Relaxed surfaces of Mg2InPN4 (Pmn21)

Miller indices refer to the conventional cell with roughly a = 6.5 Å, b = 5.7 Å, c = 5.3 Å. A slab's termination, or an adsorbate's site, needn't be the most stable one. Unless it was free, the lattice is the bulk crystal's, which may come from another functional.

A (010) slab (4 In, 8 Mg, 16 N and 4 P atoms), relaxed in r2SCAN:
32
Lattice="5.2303 0 0 0 6.433 0 0 0 23.7507" pbc="T T F"
N 4.668 1.352 7.27
N 4.668 5.081 7.27
Mg 2.691 1.565 7.369
Mg 2.691 4.868 7.369
N 1.668 0 7.996
P 5.229 0 8.025
In 5.225 3.217 8.156
N 2.169 3.217 8.434
N 4.788 0 9.667
In 2.618 0 9.943
P 2.656 3.217 10.055
N 4.291 3.217 10.119
Mg 5.217 1.591 10.905
N 2.051 1.887 10.852
N 2.051 4.546 10.852
Mg 5.217 4.842 10.905
Mg 2.601 1.625 12.846
Mg 2.601 4.808 12.846
N 4.666 1.329 12.899
N 4.666 5.104 12.899
N 1.676 0 13.632
P 0.041 0 13.696
In 0.003 3.217 13.807
N 2.173 3.217 14.083
N 4.785 0 15.317
In 2.609 0 15.594
P 2.613 3.217 15.726
N 4.283 3.217 15.754
Mg 0.076 1.651 16.382
Mg 0.076 4.782 16.382
N 2.053 1.865 16.481
N 2.053 4.568 16.481

A (110) slab (6 In, 12 Mg, 24 N and 6 P atoms), relaxed in r2SCAN:
48
Lattice="5.2303 0 0 0 8.5699 0 0 0 26.2224" pbc="T T F"
N 2.171 0.115 7.338
In 0.106 8.418 7.434
Mg 2.69 6.751 7.564
N 4.661 6.432 7.67
Mg 0.038 3.036 8.227
N 1.992 2.703 8.321
P 2.592 1.234 8.511
N 4.283 1.29 8.522
N 1.675 5.97 9.1
P 0.025 6.007 9.165
Mg 2.596 4.199 9.537
N 4.66 4.496 9.487
N 2.096 0.676 10.045
Mg 5.225 0.587 10.297
N 4.801 7.1 10.354
In 2.615 7.223 10.577
In 0.014 3.744 11.446
N 2.182 3.891 11.594
Mg 2.606 1.848 11.669
N 4.677 1.7 11.933
Mg 5.223 6.747 12.378
N 2.055 6.469 12.538
P 2.649 4.934 12.801
N 4.295 5.003 12.869
P 0.034 1.221 13.421
N 1.68 1.153 13.353
N 4.67 8.256 13.685
Mg 2.608 7.978 13.844
N 2.062 4.456 14.29
N 4.798 2.264 14.628
Mg 5.221 4.308 14.553
In 2.629 2.412 14.776
In 0 7.502 15.645
Mg 2.61 5.569 15.925
N 2.186 7.625 15.868
N 4.711 5.479 16.178
N 2.045 1.66 16.735
Mg 5.211 1.956 16.686
P 2.64 0.148 17.057
N 4.29 0.185 17.123
N 1.668 4.865 17.7
P 5.208 4.922 17.711
N 4.607 3.452 17.901
Mg 2.653 3.12 17.996
N 2.045 8.293 18.552
Mg 0.074 7.974 18.659
In 2.721 6.307 18.788
N 4.786 6.041 18.885

A (230) slab (14 In, 28 Mg, 56 N and 14 P atoms), relaxed in r2SCAN:
112
Lattice="5.2303 0 0 0 22.3761 0 0 0 27.3582" pbc="T T F"
N 4.654 21.137 7.322
Mg 2.694 21.495 7.263
N 2.163 1.051 7.446
In 0.1 0.743 7.504
N 1.686 20.406 8.612
N 4.688 18.849 8.735
P 0.018 20.384 8.683
P 2.592 1.925 8.805
N 4.281 1.974 8.833
N 1.993 3.404 8.912
Mg 0.036 3.741 8.887
Mg 2.705 18.738 8.909
N 4.657 7.161 9.011
Mg 2.685 7.488 8.963
N 2.164 9.425 9.11
In 0.099 9.155 9.155
N 4.816 21.276 10.068
N 2.089 1.085 10.206
N 1.671 6.442 10.331
In 2.623 21.393 10.321
Mg 5.222 0.929 10.433
Mg 2.595 4.623 10.405
N 4.658 4.918 10.42
P 0.021 6.463 10.399
In 0.013 17.695 10.443
P 2.583 10.308 10.469
N 4.274 10.366 10.495
N 1.974 11.783 10.54
Mg 0.024 12.14 10.49
N 4.681 15.638 10.615
Mg 2.695 15.858 10.613
N 2.186 17.83 10.657
N 4.797 7.31 11.777
N 2.092 9.48 11.88
N 1.662 14.837 11.947
Mg 2.604 1.908 12.027
In 2.61 7.39 12.019
Mg 2.582 13.017 12.014
N 4.636 13.352 11.977
P 0.01 14.908 11.982
Mg 5.223 20.502 11.97
Mg 5.218 9.344 12.109
P 2.667 18.646 12.064
N 4.304 18.692 12.117
N 2.061 20.198 12.069
In 0.011 3.803 12.19
N 4.674 1.703 12.251
N 2.181 3.926 12.362
N 4.784 15.685 13.392
N 2.065 17.888 13.419
N 1.679 0.873 13.527
P 0.032 0.927 13.607
In 2.616 15.765 13.619
Mg 5.216 17.7 13.65
N 4.671 21.743 13.554
Mg 5.22 6.578 13.699
Mg 2.601 10.316 13.708
In 0.001 12.251 13.739
Mg 2.605 21.438 13.659
P 2.647 4.712 13.751
N 4.294 4.767 13.832
N 2.056 6.273 13.804
N 4.68 10.128 13.94
N 2.169 12.331 13.967
N 4.796 1.714 14.996
N 2.058 3.937 15.107
In 2.627 1.837 15.168
N 1.689 9.324 15.241
Mg 2.603 18.672 15.249
Mg 5.219 3.732 15.331
N 4.676 7.818 15.289
P 0.052 9.369 15.295
Mg 5.198 14.999 15.345
In 5.225 20.626 15.34
Mg 2.608 7.514 15.388
P 2.626 13.108 15.376
N 4.277 13.179 15.411
N 2.021 14.664 15.381
N 4.707 18.536 15.478
N 2.182 20.706 15.582
N 4.801 10.185 16.701
Mg 0.079 12.158 16.745
N 2.066 12.378 16.743
N 4.589 16.233 16.818
N 2.043 0.722 16.939
Mg 2.607 4.711 16.925
In 2.629 10.32 16.916
Mg 2.64 15.876 16.869
N 1.659 17.65 16.863
P 5.198 17.708 16.889
Mg 5.21 1.017 16.953
In 0.008 6.623 17.037
P 2.636 21.553 16.959
N 4.286 21.574 17.028
N 4.705 4.555 17.152
N 2.201 6.739 17.29
N 4.779 18.591 18.249
In 2.714 18.861 18.204
N 2.042 20.855 18.348
N 4.608 2.236 18.447
Mg 0.09 9.278 18.449
Mg 0.07 20.528 18.395
Mg 2.652 1.899 18.471
N 1.666 3.666 18.526
P 5.207 3.714 18.553
N 2.073 9.167 18.623
P 2.633 7.631 18.676
N 4.301 7.61 18.746
N 4.778 4.589 19.912
In 2.715 4.897 19.854
N 2.038 6.879 20.036
Mg 0.079 6.521 20.096

A (120) slab (8 In, 16 Mg, 32 N and 8 P atoms), relaxed in r2SCAN:
64
Lattice="5.2303 0 0 0 14.0568 0 0 0 25.5592" pbc="T T F"
N 4.649 13.365 7.322
Mg 2.69 13.721 7.299
In 0.095 1.257 7.72
N 2.158 1.559 7.694
N 4.685 10.938 8.464
N 1.681 12.499 8.525
Mg 2.704 10.811 8.623
P 0.014 12.469 8.591
P 2.583 2.282 9.139
N 4.272 2.331 9.177
N 1.975 3.739 9.385
Mg 0.024 4.091 9.38
N 4.679 7.545 9.941
Mg 2.693 7.765 9.967
In 0.013 9.606 10.029
N 4.812 13.197 10.07
N 2.185 9.717 10.256
In 2.617 13.285 10.335
N 2.085 1.299 10.447
Mg 5.216 1.118 10.655
Mg 2.582 4.776 11.003
N 4.636 5.109 11.008
N 1.661 6.59 11.165
P 0.009 6.653 11.206
P 2.665 10.361 11.749
N 4.303 10.401 11.809
N 2.062 11.903 11.944
Mg 5.221 12.218 11.879
Mg 2.6 1.895 12.362
N 4.676 1.673 12.562
In 5.229 3.805 12.622
N 4.781 7.252 12.7
N 2.166 3.861 12.859
In 2.614 7.308 12.937
N 2.061 9.44 12.997
Mg 5.215 9.218 13.198
N 4.677 13.267 13.615
N 1.688 0.712 13.75
Mg 2.606 12.951 13.68
P 0.05 0.752 13.81
P 2.624 4.459 14.353
N 4.276 4.523 14.395
N 2.021 6.003 14.551
Mg 5.197 6.336 14.556
Mg 2.601 9.995 14.904
N 4.7 9.814 15.112
In 0.002 11.885 15.224
N 4.8 1.396 15.303
In 2.628 1.507 15.53
N 2.197 11.973 15.489
Mg 0.078 3.348 15.592
N 2.064 3.567 15.619
Mg 2.639 7.022 16.179
N 4.591 7.374 16.174
N 1.657 8.782 16.382
P 5.198 8.83 16.42
Mg 0.089 0.301 16.936
P 2.63 12.701 16.968
N 4.297 12.671 17.034
N 2.07 0.175 17.096
In 2.71 9.856 17.839
N 4.773 9.554 17.865
N 2.034 11.805 18.237
Mg 0.075 11.448 18.261
